Relaxed structures: P4/nmm BiOCl(001) on P-43m Cu3NbSe4(110)

6 cells of BiOCl(001) on 2 of Cu3NbSe4(110), with [100] along [1-10]; the film is strained by +2.1% and −3.7% in the plane and +1.4% along its normal. The learned potential PET-MAD placed the film on the substrate, for up to three pairs of terminations. DFT then relaxed up to 6 Å on each side of the interface, with the rest of the substrate held and the rest of the film rigid, and the same atoms of each slab alone.

The interface (36 Bi, 36 Cl, 36 Cu, 12 Nb, 36 O and 48 Se atoms), relaxed in r2SCAN+rVV10:
204
Lattice="0 7.9511 0 -11.2445 0 0 0 0 60.48" pbc="T T F"
Se -6.949 0.237 7.09
Se -1.327 0.237 7.09
Cu -8.191 2.118 7.584
Cu -2.569 2.118 7.584
Cu -11.239 0.035 9.108
Cu -5.616 0.035 9.108
Se -9.848 5.998 9.061
Se -4.226 5.998 9.061
Nb -8.432 7.944 9.06
Nb -2.81 7.944 9.06
Se -9.861 2.058 9.199
Se -4.239 2.058 9.199
Cu -8.393 1.959 11.119
Cu -2.77 1.959 11.119
Se -7.019 3.978 11.075
Se -1.397 3.978 11.075
Cu -8.485 5.951 11.056
Cu -2.863 5.951 11.056
Se -7.037 7.911 11.074
Se -1.414 7.911 11.074
Se -9.848 1.975 13.072
Se -4.226 1.975 13.072
Nb -8.433 3.976 13.072
Cu -5.622 3.976 13.072
Nb -2.811 3.976 13.072
Cu 0 3.976 13.072
Se -9.848 5.976 13.072
Se -4.226 5.976 13.072
Se -7.019 0 15.047
Se -1.397 0 15.047
Cu -8.433 1.988 15.059
Cu -2.811 1.988 15.059
Se -7.019 3.976 15.072
Se -1.397 3.976 15.072
Cu -8.433 5.963 15.059
Cu -2.811 5.963 15.059
Nb -8.433 0 17.047
Cu -5.622 0 17.047
Nb -2.811 0 17.047
Cu 0 0 17.047
Se -9.848 2 17.047
Se -4.226 2 17.047
Se -9.848 5.951 17.047
Se -4.226 5.951 17.047
Se -7.019 0 19.047
Se -1.397 0 19.047
Cu -8.433 1.988 19.035
Cu -2.811 1.988 19.035
Se -7.019 3.976 19.022
Se -1.397 3.976 19.022
Cu -8.433 5.963 19.035
Cu -2.811 5.963 19.035
Se -9.848 1.975 21.023
Se -4.226 1.975 21.023
Nb -8.433 3.976 21.023
Cu -5.622 3.976 21.023
Nb -2.811 3.976 21.023
Cu 0 3.976 21.023
Se -9.848 5.976 21.023
Se -4.226 5.976 21.023
Se -7.019 0 22.998
Se -1.397 0 22.998
Cu -8.433 1.988 23.01
Cu -2.811 1.988 23.01
Se -7.019 3.976 23.023
Se -1.397 3.976 23.023
Cu -8.433 5.963 23.01
Cu -2.811 5.963 23.01
Nb -8.433 0 24.998
Cu -5.622 0 24.998
Nb -2.811 0 24.998
Cu 0 0 24.998
Se -9.848 2 24.998
Se -4.226 2 24.998
Se -9.848 5.951 24.998
Se -4.226 5.951 24.998
Cu -8.379 2.021 26.943
Se -1.476 3.961 26.898
Se -6.998 0.011 26.987
Se -1.411 0.01 27.004
Cu -2.887 1.974 27.012
Se -6.936 4.003 26.995
Cu -8.374 5.956 26.963
Cu -2.826 5.973 27.033
Cu -11.188 3.949 28.735
Se -9.798 1.987 28.881
Nb -8.421 3.967 28.947
Se -9.875 5.987 28.88
Se -4.219 2.017 29.039
Nb -2.744 3.927 29.008
Cu -5.574 4.043 29.04
Se -4.106 6.011 29.146
Se -1.129 3.92 30.834
Cu -2.597 5.752 30.941
Se -7.098 4.067 30.981
Cu -8.822 5.679 30.967
Cl -9.56 6.276 33.024
Cl -2.184 6.401 33.084
Cl -9.611 2.232 33.187
Cl -5.792 6.317 33.239
Cl -5.768 2.119 33.266
Cl -2.157 2.102 33.301
Bi -7.7 4.205 34.517
Bi -0.221 4.185 34.544
Bi -7.687 0.265 34.573
Bi -3.983 0.273 34.579
Bi -0.226 0.303 34.574
Bi -3.978 4.213 34.606
O -0.214 6.199 35.74
O -7.712 2.257 35.791
O -0.215 2.257 35.794
O -9.596 4.226 35.802
O -5.849 4.223 35.843
O -2.078 4.224 35.841
O -7.729 6.201 35.769
O -3.954 6.184 35.825
O -2.064 0.249 35.898
O -9.589 0.256 35.866
O -5.869 0.253 35.911
O -3.974 2.264 35.854
Bi -9.576 2.241 37.091
Bi -5.85 2.24 37.127
Bi -2.096 2.236 37.123
Bi -9.595 6.21 37.055
Bi -5.849 6.212 37.09
Bi -2.076 6.216 37.089
Cl -7.715 0.251 38.44
Cl -3.966 0.251 38.44
Cl -0.218 0.251 38.44
Cl -7.715 4.227 38.44
Cl -3.966 4.227 38.44
Cl -0.218 4.227 38.44
Cl -9.588 2.239 40.655
Cl -5.84 2.239 40.655
Cl -2.092 2.239 40.655
Cl -9.588 6.214 40.655
Cl -5.84 6.214 40.655
Cl -2.092 6.214 40.655
Bi -7.714 0.252 42.002
Bi -3.966 0.252 42.002
Bi -0.217 0.252 42.002
Bi -7.714 4.228 42.002
Bi -3.966 4.228 42.002
Bi -0.217 4.228 42.002
O -7.714 2.238 43.246
O -3.965 2.238 43.246
O -0.217 2.238 43.246
O -7.714 6.214 43.246
O -3.965 6.214 43.246
O -0.217 6.214 43.246
O -9.588 0.252 43.302
O -5.84 0.252 43.302
O -2.092 0.252 43.302
O -9.588 4.227 43.302
O -5.84 4.227 43.302
O -2.092 4.227 43.302
Bi -9.588 2.239 44.547
Bi -5.84 2.239 44.547
Bi -2.092 2.239 44.547
Bi -9.588 6.215 44.547
Bi -5.84 6.215 44.547
Bi -2.092 6.215 44.547
Cl -7.715 0.251 45.895
Cl -3.966 0.251 45.895
Cl -0.218 0.251 45.895
Cl -7.715 4.227 45.895
Cl -3.966 4.227 45.895
Cl -0.218 4.227 45.895
Cl -9.588 2.239 48.11
Cl -5.84 2.239 48.11
Cl -2.092 2.239 48.11
Cl -9.588 6.214 48.11
Cl -5.84 6.214 48.11
Cl -2.092 6.214 48.11
Bi -7.715 0.257 49.46
Bi -3.967 0.257 49.46
Bi -0.219 0.257 49.46
Bi -7.715 4.232 49.46
Bi -3.967 4.232 49.46
Bi -0.219 4.232 49.46
O -7.715 2.241 50.692
O -3.967 2.241 50.692
O -0.219 2.241 50.692
O -7.715 6.217 50.692
O -3.967 6.217 50.692
O -0.219 6.217 50.692
O -9.589 0.256 50.755
O -5.841 0.256 50.755
O -2.093 0.256 50.755
O -9.589 4.231 50.755
O -5.841 4.231 50.755
O -2.093 4.231 50.755
Bi -9.591 2.239 51.989
Bi -5.843 2.239 51.989
Bi -2.095 2.239 51.989
Bi -9.591 6.215 51.989
Bi -5.843 6.215 51.989
Bi -2.095 6.215 51.989
Cl -7.715 0.256 53.382
Cl -3.967 0.256 53.382
Cl -0.219 0.256 53.382
Cl -7.715 4.232 53.382
Cl -3.967 4.232 53.382
Cl -0.219 4.232 53.382

The strained slab of P4/nmm BiOCl(001) alone (36 Bi, 36 Cl and 36 O atoms), relaxed in r2SCAN+rVV10:
108
Lattice="0 7.9511 0 -11.2445 0 0 0 0 33.6" pbc="T T F"
Cl -9.578 2.245 6.69
Cl -5.829 2.246 6.694
Cl -2.081 2.245 6.692
Cl -9.58 6.221 6.693
Cl -5.827 6.219 6.694
Cl -2.08 6.218 6.693
Bi -7.706 0.252 8.085
Bi -3.956 0.252 8.084
Bi -0.209 0.251 8.085
Bi -7.705 4.226 8.085
Bi -3.957 4.227 8.087
Bi -0.209 4.227 8.085
O -7.704 2.244 9.323
O -3.955 2.243 9.322
O -0.208 2.243 9.322
O -7.703 6.218 9.321
O -3.955 6.22 9.322
O -0.208 6.219 9.321
O -9.577 0.254 9.384
O -5.829 0.254 9.382
O -2.08 0.254 9.383
O -9.575 4.229 9.382
O -5.829 4.23 9.384
O -2.08 4.229 9.384
Bi -9.578 2.245 10.616
Bi -5.83 2.245 10.616
Bi -2.081 2.245 10.617
Bi -9.578 6.221 10.616
Bi -5.83 6.221 10.617
Bi -2.081 6.221 10.616
Cl -7.702 0.251 11.968
Cl -3.954 0.251 11.968
Cl -0.206 0.251 11.968
Cl -7.702 4.226 11.968
Cl -3.954 4.226 11.968
Cl -0.206 4.226 11.968
Cl -9.575 2.238 14.183
Cl -5.827 2.238 14.183
Cl -2.079 2.238 14.183
Cl -9.575 6.213 14.183
Cl -5.827 6.213 14.183
Cl -2.079 6.213 14.183
Bi -7.701 0.251 15.53
Bi -3.953 0.251 15.53
Bi -0.205 0.251 15.53
Bi -7.701 4.227 15.53
Bi -3.953 4.227 15.53
Bi -0.205 4.227 15.53
O -9.576 0.251 16.83
O -5.828 0.251 16.83
O -2.079 0.251 16.83
O -7.701 2.238 16.774
O -3.953 2.238 16.774
O -0.204 2.238 16.774
O -9.576 4.227 16.83
O -5.828 4.227 16.83
O -2.079 4.227 16.83
O -7.701 6.213 16.774
O -3.953 6.213 16.774
O -0.204 6.213 16.774
Bi -9.575 2.239 18.074
Bi -5.827 2.239 18.074
Bi -2.079 2.239 18.074
Bi -9.575 6.214 18.074
Bi -5.827 6.214 18.074
Bi -2.079 6.214 18.074
Cl -7.702 0.251 19.423
Cl -3.954 0.251 19.423
Cl -0.206 0.251 19.423
Cl -7.702 4.226 19.423
Cl -3.954 4.226 19.423
Cl -0.206 4.226 19.423
Cl -9.575 2.238 21.638
Cl -5.827 2.238 21.638
Cl -2.079 2.238 21.638
Cl -9.575 6.213 21.638
Cl -5.827 6.213 21.638
Cl -2.079 6.213 21.638
Bi -7.703 0.256 22.987
Bi -3.954 0.256 22.987
Bi -0.206 0.256 22.987
Bi -7.703 4.232 22.987
Bi -3.954 4.232 22.987
Bi -0.206 4.232 22.987
O -7.703 2.241 24.219
O -3.955 2.241 24.219
O -0.206 2.241 24.219
O -7.703 6.216 24.219
O -3.955 6.216 24.219
O -0.206 6.216 24.219
O -9.577 0.255 24.283
O -5.828 0.255 24.283
O -2.08 0.255 24.283
O -9.577 4.231 24.283
O -5.828 4.231 24.283
O -2.08 4.231 24.283
Bi -9.579 2.239 25.517
Bi -5.831 2.239 25.517
Bi -2.083 2.239 25.517
Bi -9.579 6.214 25.517
Bi -5.831 6.214 25.517
Bi -2.083 6.214 25.517
Cl -7.703 0.256 26.91
Cl -3.954 0.256 26.91
Cl -0.206 0.256 26.91
Cl -7.703 4.231 26.91
Cl -3.954 4.231 26.91
Cl -0.206 4.231 26.91
